Relaxed structures from a DFT study of Ir(cyclo[CCH2CH2CHCHCH2CH2CH])(acac) adsorbed on Ir(111)

They can include metastable forms and reference structures, such as a clean host or a free molecule. Learned potentials proposed many of the starting structures, and made any amorphous part.

A slab (C13H18Ir151O2), relaxed in rev-vdW-DF2 with the first 100 atoms held:
184
Lattice="13.643 0 0 -6.8215 11.8152 0 0 0 30" pbc="T T F"
Ir 1.364 0.788 6
Ir 4.093 0.788 6
Ir 6.821 0.788 6
Ir 9.55 0.788 6
Ir 12.279 0.788 6
Ir 0 3.151 6
Ir 2.729 3.151 6
Ir 5.457 3.151 6
Ir 8.186 3.151 6
Ir 10.914 3.151 6
Ir -1.364 5.514 6
Ir 1.364 5.514 6
Ir 4.093 5.514 6
Ir 6.822 5.514 6
Ir 9.55 5.514 6
Ir -2.729 7.877 6
Ir 0 7.877 6
Ir 2.729 7.877 6
Ir 5.457 7.877 6
Ir 8.186 7.877 6
Ir -4.093 10.24 6
Ir -1.364 10.24 6
Ir 1.364 10.24 6
Ir 4.093 10.24 6
Ir 6.822 10.24 6
Ir 0 0 8.228
Ir 2.729 0 8.228
Ir 5.457 0 8.228
Ir 8.186 0 8.228
Ir 10.914 0 8.228
Ir -1.364 2.363 8.228
Ir 1.364 2.363 8.228
Ir 4.093 2.363 8.228
Ir 6.822 2.363 8.228
Ir 9.55 2.363 8.228
Ir -2.729 4.726 8.228
Ir 0 4.726 8.228
Ir 2.729 4.726 8.228
Ir 5.457 4.726 8.228
Ir 8.186 4.726 8.228
Ir -4.093 7.089 8.228
Ir -1.364 7.089 8.228
Ir 1.364 7.089 8.228
Ir 4.093 7.089 8.228
Ir 6.821 7.089 8.228
Ir -5.457 9.452 8.228
Ir -2.729 9.452 8.228
Ir 0 9.452 8.228
Ir 2.729 9.452 8.228
Ir 5.457 9.452 8.228
Ir 0 1.575 10.456
Ir 2.729 1.575 10.456
Ir 5.457 1.575 10.456
Ir 8.186 1.575 10.456
Ir 10.914 1.575 10.456
Ir -1.364 3.938 10.456
Ir 1.364 3.938 10.456
Ir 4.093 3.938 10.456
Ir 6.822 3.938 10.456
Ir 9.55 3.938 10.456
Ir -2.729 6.301 10.456
Ir 0 6.301 10.456
Ir 2.729 6.301 10.456
Ir 5.457 6.301 10.456
Ir 8.186 6.301 10.456
Ir -4.093 8.665 10.456
Ir -1.364 8.665 10.456
Ir 1.364 8.665 10.456
Ir 4.093 8.665 10.456
Ir 6.821 8.665 10.456
Ir -5.457 11.027 10.456
Ir -2.729 11.027 10.456
Ir 0 11.027 10.456
Ir 2.729 11.027 10.456
Ir 5.457 11.027 10.456
Ir 1.364 0.788 12.684
Ir 4.093 0.788 12.684
Ir 6.821 0.788 12.684
Ir 9.55 0.788 12.684
Ir 12.279 0.788 12.684
Ir 0 3.151 12.684
Ir 2.729 3.151 12.684
Ir 5.457 3.151 12.684
Ir 8.186 3.151 12.684
Ir 10.914 3.151 12.684
Ir -1.364 5.514 12.684
Ir 1.364 5.514 12.684
Ir 4.093 5.514 12.684
Ir 6.822 5.514 12.684
Ir 9.55 5.514 12.684
Ir -2.729 7.877 12.684
Ir 0 7.877 12.684
Ir 2.729 7.877 12.684
Ir 5.457 7.877 12.684
Ir 8.186 7.877 12.684
Ir -4.093 10.24 12.684
Ir -1.364 10.24 12.684
Ir 1.364 10.24 12.684
Ir 4.093 10.24 12.684
Ir 6.822 10.24 12.684
Ir 0 0.003 14.897
Ir -1.357 2.364 14.901
Ir 1.369 2.364 14.895
Ir 4.1 2.358 14.897
Ir 6.827 2.356 14.899
Ir 9.556 2.356 14.898
Ir -2.721 4.725 14.895
Ir 0.006 4.736 14.907
Ir 2.73 4.724 14.896
Ir 5.461 4.723 14.895
Ir 8.19 4.724 14.895
Ir -4.085 7.09 14.895
Ir -1.348 7.082 14.909
Ir 1.363 7.094 14.913
Ir 4.091 7.09 14.902
Ir 6.824 7.088 14.895
Ir -2.718 9.447 14.91
Ir -5.453 9.454 14.892
Ir 2.711 9.454 14.947
Ir 5.453 9.454 14.89
Ir -4.084 11.812 14.896
Ir -1.347 11.803 14.913
Ir 1.372 11.801 14.916
Ir 4.074 11.797 14.933
Ir 0.006 9.438 14.964
Ir 0.019 1.578 17.082
Ir 2.733 1.578 17.085
Ir 5.462 1.574 17.085
Ir 8.183 1.603 17.078
Ir 10.943 1.617 17.075
Ir -1.353 3.949 17.086
Ir 1.373 3.932 17.078
Ir 4.104 3.929 17.084
Ir 6.824 3.942 17.082
Ir 9.551 3.94 17.084
Ir -2.76 6.265 17.062
Ir 2.764 6.267 17.068
Ir 5.471 6.296 17.083
Ir 8.184 6.299 17.082
Ir 4.13 8.641 17.067
Ir -4.118 8.667 17.067
Ir 6.827 8.665 17.082
Ir -5.447 11.03 17.084
Ir -2.724 11.044 17.073
Ir 5.505 11.024 17.076
Ir -0.006 11.067 17.134
Ir 0.02 6.305 17.193
Ir -1.426 8.639 17.169
Ir 1.376 8.647 17.18
Ir 2.793 11.088 17.253
C 0.107 7.166 19.187
C -1.229 7.865 19.206
O 1.213 8.037 19.159
H 10.786 1.336 19.322
C 3.165 11.129 19.258
H -2.023 7.126 19.391
H 3.567 8.992 19.358
H 8.52 1.867 19.561
Ir 1.222 10.265 19.573
C -1.561 9.118 19.843
H -3.674 8.646 19.906
C 3.285 9.888 19.945
C 10.235 0.625 19.987
O -0.776 10.102 20.041
H 1.25 5.591 20.128
H -0.519 5.404 20.281
C 0.305 6.13 20.279
C 8.907 1.256 20.406
C -2.94 9.282 20.422
H -3.258 10.331 20.368
C 7.871 0.203 20.715
H 6.836 0.56 20.66
H 10.917 0.459 20.836
H 9.041 1.958 21.251
H 0.339 6.639 21.261
C 3.561 9.752 21.432
H -2.903 8.98 21.484
H 4.629 9.953 21.639
C 1.295 10.895 21.599
H 3.39 8.695 21.688
H 0.42 10.511 22.133
C 2.632 10.637 22.287
H 3.116 11.596 22.531
H 2.447 10.138 23.25

A slab (C13H18Ir151O2), relaxed in rev-vdW-DF2 with the first 100 atoms held:
184
Lattice="13.643 0 0 -6.8215 11.8152 0 0 0 30" pbc="T T F"
Ir 1.364 0.788 6
Ir 4.093 0.788 6
Ir 6.821 0.788 6
Ir 9.55 0.788 6
Ir 12.279 0.788 6
Ir 0 3.151 6
Ir 2.729 3.151 6
Ir 5.457 3.151 6
Ir 8.186 3.151 6
Ir 10.914 3.151 6
Ir -1.364 5.514 6
Ir 1.364 5.514 6
Ir 4.093 5.514 6
Ir 6.822 5.514 6
Ir 9.55 5.514 6
Ir -2.729 7.877 6
Ir 0 7.877 6
Ir 2.729 7.877 6
Ir 5.457 7.877 6
Ir 8.186 7.877 6
Ir -4.093 10.24 6
Ir -1.364 10.24 6
Ir 1.364 10.24 6
Ir 4.093 10.24 6
Ir 6.822 10.24 6
Ir 0 0 8.228
Ir 2.729 0 8.228
Ir 5.457 0 8.228
Ir 8.186 0 8.228
Ir 10.914 0 8.228
Ir -1.364 2.363 8.228
Ir 1.364 2.363 8.228
Ir 4.093 2.363 8.228
Ir 6.822 2.363 8.228
Ir 9.55 2.363 8.228
Ir -2.729 4.726 8.228
Ir 0 4.726 8.228
Ir 2.729 4.726 8.228
Ir 5.457 4.726 8.228
Ir 8.186 4.726 8.228
Ir -4.093 7.089 8.228
Ir -1.364 7.089 8.228
Ir 1.364 7.089 8.228
Ir 4.093 7.089 8.228
Ir 6.821 7.089 8.228
Ir -5.457 9.452 8.228
Ir -2.729 9.452 8.228
Ir 0 9.452 8.228
Ir 2.729 9.452 8.228
Ir 5.457 9.452 8.228
Ir 0 1.575 10.456
Ir 2.729 1.575 10.456
Ir 5.457 1.575 10.456
Ir 8.186 1.575 10.456
Ir 10.914 1.575 10.456
Ir -1.364 3.938 10.456
Ir 1.364 3.938 10.456
Ir 4.093 3.938 10.456
Ir 6.822 3.938 10.456
Ir 9.55 3.938 10.456
Ir -2.729 6.301 10.456
Ir 0 6.301 10.456
Ir 2.729 6.301 10.456
Ir 5.457 6.301 10.456
Ir 8.186 6.301 10.456
Ir -4.093 8.665 10.456
Ir -1.364 8.665 10.456
Ir 1.364 8.665 10.456
Ir 4.093 8.665 10.456
Ir 6.821 8.665 10.456
Ir -5.457 11.027 10.456
Ir -2.729 11.027 10.456
Ir 0 11.027 10.456
Ir 2.729 11.027 10.456
Ir 5.457 11.027 10.456
Ir 1.364 0.788 12.684
Ir 4.093 0.788 12.684
Ir 6.821 0.788 12.684
Ir 9.55 0.788 12.684
Ir 12.279 0.788 12.684
Ir 0 3.151 12.684
Ir 2.729 3.151 12.684
Ir 5.457 3.151 12.684
Ir 8.186 3.151 12.684
Ir 10.914 3.151 12.684
Ir -1.364 5.514 12.684
Ir 1.364 5.514 12.684
Ir 4.093 5.514 12.684
Ir 6.822 5.514 12.684
Ir 9.55 5.514 12.684
Ir -2.729 7.877 12.684
Ir 0 7.877 12.684
Ir 2.729 7.877 12.684
Ir 5.457 7.877 12.684
Ir 8.186 7.877 12.684
Ir -4.093 10.24 12.684
Ir -1.364 10.24 12.684
Ir 1.364 10.24 12.684
Ir 4.093 10.24 12.684
Ir 6.822 10.24 12.684
Ir 0.003 -0.001 14.901
Ir 1.369 2.361 14.898
Ir 4.101 2.358 14.898
Ir 6.821 2.362 14.886
Ir 9.567 2.367 14.91
Ir 12.277 2.359 14.902
Ir 0.001 4.73 14.901
Ir 2.727 4.728 14.892
Ir 5.461 4.724 14.893
Ir 8.2 4.719 14.915
Ir 10.899 4.715 14.938
Ir -4.084 7.083 14.9
Ir -1.356 7.091 14.906
Ir 1.365 7.102 14.92
Ir 4.09 7.091 14.899
Ir 6.826 7.084 14.899
Ir -5.449 9.45 14.899
Ir -2.718 9.45 14.903
Ir 0.018 9.465 14.937
Ir 2.724 9.462 14.929
Ir 5.46 9.452 14.892
Ir -4.085 11.813 14.903
Ir -1.352 11.806 14.92
Ir 1.367 11.804 14.887
Ir 4.081 11.797 14.924
Ir 8.198 1.577 17.022
Ir 0.021 1.573 17.085
Ir 2.728 1.578 17.086
Ir 5.435 1.588 17.073
Ir 10.961 1.572 17.072
Ir -1.344 3.937 17.082
Ir 1.368 3.937 17.084
Ir 4.09 3.941 17.084
Ir 6.805 3.927 17.063
Ir -2.724 6.315 17.095
Ir -0.003 6.292 17.091
Ir 2.738 6.285 17.076
Ir 5.461 6.293 17.081
Ir 8.191 6.316 17.077
Ir 4.144 8.639 17.063
Ir -4.088 8.662 17.09
Ir -1.375 8.659 17.091
Ir 6.84 8.658 17.085
Ir -5.446 11.026 17.087
Ir -2.723 11.028 17.087
Ir 5.486 11.019 17.081
Ir 9.529 3.916 17.241
Ir 1.354 8.656 17.178
Ir -0.008 11.062 17.173
Ir 2.767 10.994 17.291
C 1.787 8.991 19.233
Ir 8.276 0.301 19.256
C 2.472 10.332 19.259
H 2.575 8.232 19.406
C 9.191 3.683 19.453
H -1.036 9.884 19.73
H 9.415 4.715 19.75
C 10.245 2.762 19.893
C 7.815 3.322 19.866
H -1.88 4.309 19.925
O 10.116 1.514 19.968
O 7.352 2.149 19.951
H 7.168 5.386 19.985
H 0.151 7.791 19.966
H 4.226 11.248 20.167
H -1.288 2.648 20.291
C 0.695 8.7 20.271
C 11.526 3.355 20.418
H 5.906 4.168 20.383
H 4.1 9.495 20.442
C 3.52 10.431 20.362
C 6.971 4.417 20.463
C -0.305 9.81 20.557
C 0.241 11.192 20.807
H 6.26 0.114 20.946
H 1.214 8.432 21.21
H -0.897 9.521 21.448
C 1.492 11.592 21.372
H 11.388 3.547 21.498
H 7.235 4.499 21.533
C 2.722 10.727 21.664
H 8.291 0.73 21.91
H 2.426 9.791 22.163
H 3.371 11.265 22.37

A slab (C13H18Ir151O2), relaxed in rev-vdW-DF2 with the first 100 atoms held:
184
Lattice="13.643 0 0 -6.8215 11.8152 0 0 0 30" pbc="T T F"
Ir 1.364 0.788 6
Ir 4.093 0.788 6
Ir 6.821 0.788 6
Ir 9.55 0.788 6
Ir 12.279 0.788 6
Ir 0 3.151 6
Ir 2.729 3.151 6
Ir 5.457 3.151 6
Ir 8.186 3.151 6
Ir 10.914 3.151 6
Ir -1.364 5.514 6
Ir 1.364 5.514 6
Ir 4.093 5.514 6
Ir 6.822 5.514 6
Ir 9.55 5.514 6
Ir -2.729 7.877 6
Ir 0 7.877 6
Ir 2.729 7.877 6
Ir 5.457 7.877 6
Ir 8.186 7.877 6
Ir -4.093 10.24 6
Ir -1.364 10.24 6
Ir 1.364 10.24 6
Ir 4.093 10.24 6
Ir 6.822 10.24 6
Ir 0 0 8.228
Ir 2.729 0 8.228
Ir 5.457 0 8.228
Ir 8.186 0 8.228
Ir 10.914 0 8.228
Ir -1.364 2.363 8.228
Ir 1.364 2.363 8.228
Ir 4.093 2.363 8.228
Ir 6.822 2.363 8.228
Ir 9.55 2.363 8.228
Ir -2.729 4.726 8.228
Ir 0 4.726 8.228
Ir 2.729 4.726 8.228
Ir 5.457 4.726 8.228
Ir 8.186 4.726 8.228
Ir -4.093 7.089 8.228
Ir -1.364 7.089 8.228
Ir 1.364 7.089 8.228
Ir 4.093 7.089 8.228
Ir 6.821 7.089 8.228
Ir -5.457 9.452 8.228
Ir -2.729 9.452 8.228
Ir 0 9.452 8.228
Ir 2.729 9.452 8.228
Ir 5.457 9.452 8.228
Ir 0 1.575 10.456
Ir 2.729 1.575 10.456
Ir 5.457 1.575 10.456
Ir 8.186 1.575 10.456
Ir 10.914 1.575 10.456
Ir -1.364 3.938 10.456
Ir 1.364 3.938 10.456
Ir 4.093 3.938 10.456
Ir 6.822 3.938 10.456
Ir 9.55 3.938 10.456
Ir -2.729 6.301 10.456
Ir 0 6.301 10.456
Ir 2.729 6.301 10.456
Ir 5.457 6.301 10.456
Ir 8.186 6.301 10.456
Ir -4.093 8.665 10.456
Ir -1.364 8.665 10.456
Ir 1.364 8.665 10.456
Ir 4.093 8.665 10.456
Ir 6.821 8.665 10.456
Ir -5.457 11.027 10.456
Ir -2.729 11.027 10.456
Ir 0 11.027 10.456
Ir 2.729 11.027 10.456
Ir 5.457 11.027 10.456
Ir 1.364 0.788 12.684
Ir 4.093 0.788 12.684
Ir 6.821 0.788 12.684
Ir 9.55 0.788 12.684
Ir 12.279 0.788 12.684
Ir 0 3.151 12.684
Ir 2.729 3.151 12.684
Ir 5.457 3.151 12.684
Ir 8.186 3.151 12.684
Ir 10.914 3.151 12.684
Ir -1.364 5.514 12.684
Ir 1.364 5.514 12.684
Ir 4.093 5.514 12.684
Ir 6.822 5.514 12.684
Ir 9.55 5.514 12.684
Ir -2.729 7.877 12.684
Ir 0 7.877 12.684
Ir 2.729 7.877 12.684
Ir 5.457 7.877 12.684
Ir 8.186 7.877 12.684
Ir -4.093 10.24 12.684
Ir -1.364 10.24 12.684
Ir 1.364 10.24 12.684
Ir 4.093 10.24 12.684
Ir 6.822 10.24 12.684
Ir 1.372 2.36 14.893
Ir 4.099 2.361 14.895
Ir 6.828 2.361 14.898
Ir 9.549 2.359 14.895
Ir 12.281 2.356 14.891
Ir 0.003 4.725 14.894
Ir 2.735 4.725 14.895
Ir 5.466 4.723 14.896
Ir 8.187 4.75 14.934
Ir 10.913 4.724 14.894
Ir -1.366 7.093 14.897
Ir 1.367 7.09 14.897
Ir 4.1 7.092 14.901
Ir 6.828 7.082 14.905
Ir 9.537 7.082 14.911
Ir -2.747 9.443 14.923
Ir 8.182 9.444 14.913
Ir -0.003 9.452 14.898
Ir 2.737 9.452 14.898
Ir 5.458 9.465 14.91
Ir -4.108 11.8 14.935
Ir -1.366 11.81 14.897
Ir 1.371 11.812 14.899
Ir 4.112 11.805 14.925
Ir -6.802 11.795 14.952
Ir -0.009 1.644 17.056
Ir 2.756 1.605 17.076
Ir 5.46 1.568 17.087
Ir 8.188 1.566 17.086
Ir 10.91 1.587 17.077
Ir -1.36 3.939 17.082
Ir 4.095 3.935 17.087
Ir 6.809 3.908 17.084
Ir 9.568 3.91 17.076
Ir 1.371 3.952 17.082
Ir -2.698 6.301 17.061
Ir 0.008 6.304 17.08
Ir 2.727 6.301 17.083
Ir 5.438 6.282 17.071
Ir -4.092 8.639 17.135
Ir 4.079 8.649 17.078
Ir 6.802 8.63 17.07
Ir -1.353 8.666 17.083
Ir 1.36 8.661 17.087
Ir -2.704 11.024 17.085
Ir 0.004 11.025 17.085
Ir 2.715 11.025 17.081
Ir 5.442 11.005 17.188
Ir 8.206 6.243 17.265
Ir -5.436 11.073 17.265
C 8.233 6.186 19.305
O -5.29 10.404 19.343
C 5.981 11.187 19.302
C -6.185 11.418 19.31
Ir 7.942 8.332 19.425
H 9.922 4.852 19.526
H 6.081 6.425 19.466
H -2.524 6.878 19.542
H 12.272 0.292 19.577
H 0.539 1.712 19.822
H 2.18 1.001 19.894
C 7.04 6.496 20.01
C 5.411 10.051 20.009
H 3.442 10.951 20.02
C 1.114 0.811 20.083
C 9.421 5.654 20.098
O 6.018 8.979 20.28
C -3.22 6.775 20.399
H -3.257 8.986 20.416
H 3.49 9.217 20.487
C -3.891 8.113 20.611
C 4.014 10.18 20.554
H 9.051 5.18 21.021
H 0.97 0.601 21.16
H -2.587 6.517 21.27
C 6.89 6.426 21.52
C 8.638 8.305 21.482
H 4.085 10.461 21.619
H 6.837 5.369 21.836
H 5.915 6.873 21.759
H -5.133 9.315 21.886
C 7.996 7.186 22.294
H 8.779 6.491 22.635
H 7.556 7.617 23.204

A slab (C13H18Ir151O2), relaxed in rev-vdW-DF2 with the first 100 atoms held:
184
Lattice="13.643 0 0 -6.8215 11.8152 0 0 0 30" pbc="T T F"
Ir 1.364 0.788 6
Ir 4.093 0.788 6
Ir 6.821 0.788 6
Ir 9.55 0.788 6
Ir 12.279 0.788 6
Ir 0 3.151 6
Ir 2.729 3.151 6
Ir 5.457 3.151 6
Ir 8.186 3.151 6
Ir 10.914 3.151 6
Ir -1.364 5.514 6
Ir 1.364 5.514 6
Ir 4.093 5.514 6
Ir 6.822 5.514 6
Ir 9.55 5.514 6
Ir -2.729 7.877 6
Ir 0 7.877 6
Ir 2.729 7.877 6
Ir 5.457 7.877 6
Ir 8.186 7.877 6
Ir -4.093 10.24 6
Ir -1.364 10.24 6
Ir 1.364 10.24 6
Ir 4.093 10.24 6
Ir 6.822 10.24 6
Ir 0 0 8.228
Ir 2.729 0 8.228
Ir 5.457 0 8.228
Ir 8.186 0 8.228
Ir 10.914 0 8.228
Ir -1.364 2.363 8.228
Ir 1.364 2.363 8.228
Ir 4.093 2.363 8.228
Ir 6.822 2.363 8.228
Ir 9.55 2.363 8.228
Ir -2.729 4.726 8.228
Ir 0 4.726 8.228
Ir 2.729 4.726 8.228
Ir 5.457 4.726 8.228
Ir 8.186 4.726 8.228
Ir -4.093 7.089 8.228
Ir -1.364 7.089 8.228
Ir 1.364 7.089 8.228
Ir 4.093 7.089 8.228
Ir 6.821 7.089 8.228
Ir -5.457 9.452 8.228
Ir -2.729 9.452 8.228
Ir 0 9.452 8.228
Ir 2.729 9.452 8.228
Ir 5.457 9.452 8.228
Ir 0 1.575 10.456
Ir 2.729 1.575 10.456
Ir 5.457 1.575 10.456
Ir 8.186 1.575 10.456
Ir 10.914 1.575 10.456
Ir -1.364 3.938 10.456
Ir 1.364 3.938 10.456
Ir 4.093 3.938 10.456
Ir 6.822 3.938 10.456
Ir 9.55 3.938 10.456
Ir -2.729 6.301 10.456
Ir 0 6.301 10.456
Ir 2.729 6.301 10.456
Ir 5.457 6.301 10.456
Ir 8.186 6.301 10.456
Ir -4.093 8.665 10.456
Ir -1.364 8.665 10.456
Ir 1.364 8.665 10.456
Ir 4.093 8.665 10.456
Ir 6.821 8.665 10.456
Ir -5.457 11.027 10.456
Ir -2.729 11.027 10.456
Ir 0 11.027 10.456
Ir 2.729 11.027 10.456
Ir 5.457 11.027 10.456
Ir 1.364 0.788 12.684
Ir 4.093 0.788 12.684
Ir 6.821 0.788 12.684
Ir 9.55 0.788 12.684
Ir 12.279 0.788 12.684
Ir 0 3.151 12.684
Ir 2.729 3.151 12.684
Ir 5.457 3.151 12.684
Ir 8.186 3.151 12.684
Ir 10.914 3.151 12.684
Ir -1.364 5.514 12.684
Ir 1.364 5.514 12.684
Ir 4.093 5.514 12.684
Ir 6.822 5.514 12.684
Ir 9.55 5.514 12.684
Ir -2.729 7.877 12.684
Ir 0 7.877 12.684
Ir 2.729 7.877 12.684
Ir 5.457 7.877 12.684
Ir 8.186 7.877 12.684
Ir -4.093 10.24 12.684
Ir -1.364 10.24 12.684
Ir 1.364 10.24 12.684
Ir 4.093 10.24 12.684
Ir 6.822 10.24 12.684
Ir -0.001 0.003 14.903
Ir 2.735 0.001 14.9
Ir -1.36 2.364 14.896
Ir 1.377 2.364 14.901
Ir 4.1 2.373 14.907
Ir 6.822 2.355 14.92
Ir 9.543 2.353 14.91
Ir -2.724 4.724 14.895
Ir 0.014 4.724 14.898
Ir 2.752 4.714 14.919
Ir 5.459 4.714 14.926
Ir 8.179 4.715 14.918
Ir -1.358 7.084 14.899
Ir 1.371 7.087 14.901
Ir 4.09 7.089 14.903
Ir 6.821 7.086 14.905
Ir 9.551 7.084 14.898
Ir -5.456 9.453 14.897
Ir -2.723 9.451 14.895
Ir 0.008 9.454 14.907
Ir 2.727 9.471 14.908
Ir 5.454 9.455 14.899
Ir -1.35 11.799 14.919
Ir 1.365 11.807 14.914
Ir 4.082 11.811 14.912
Ir 5.422 1.536 17.074
Ir 0.011 1.581 17.087
Ir 2.723 1.571 17.083
Ir 8.224 1.613 17.085
Ir 10.957 1.593 17.07
Ir -1.343 3.943 17.086
Ir 1.373 3.933 17.087
Ir 9.586 3.967 17.075
Ir -2.725 6.3 17.086
Ir 0.004 6.298 17.085
Ir 2.727 6.295 17.082
Ir 8.19 6.304 17.086
Ir 5.459 6.351 17.071
Ir -1.38 8.636 17.077
Ir 1.38 8.625 17.067
Ir -4.1 8.655 17.084
Ir 4.091 8.687 17.088
Ir 6.829 8.68 17.087
Ir -5.465 11.028 17.088
Ir -2.756 11.015 17.077
Ir 5.454 11.025 17.088
Ir 6.834 3.923 17.153
Ir -0.036 10.959 17.16
Ir 4.128 3.971 17.26
Ir 2.714 11.084 17.254
O 8.369 1.306 19.112
C 4.815 3.902 19.231
C 0.636 10.852 19.222
C 1.856 11.732 19.198
H 5.045 6.066 19.298
Ir 6.394 2.345 19.374
H 0.939 9.81 19.41
H 3.764 2.046 19.559
H 7.292 5.802 19.607
H -1.208 9.082 19.946
C 4.431 2.781 20.032
C 5.246 5.184 19.952
C -0.558 11.145 20.006
H 10.565 0.325 20.171
O 5.827 0.474 20.306
H 8.453 3.848 20.273
C 2.854 11.513 20.32
C 6.73 5.239 20.372
H 3.166 10.461 20.363
C 7.386 3.886 20.524
C -1.32 9.978 20.575
H -2.382 10.228 20.68
H 4.572 5.33 20.816
H 6.831 5.811 21.315
H 2.385 11.788 21.285
C 6.876 2.91 21.422
C 4.334 2.766 21.548
H -0.908 9.751 21.574
H 4.083 1.733 21.83
H 7.576 2.16 21.803
H 3.483 3.394 21.869
C 5.637 3.178 22.263
H 5.609 4.247 22.531
H 5.716 2.627 23.212
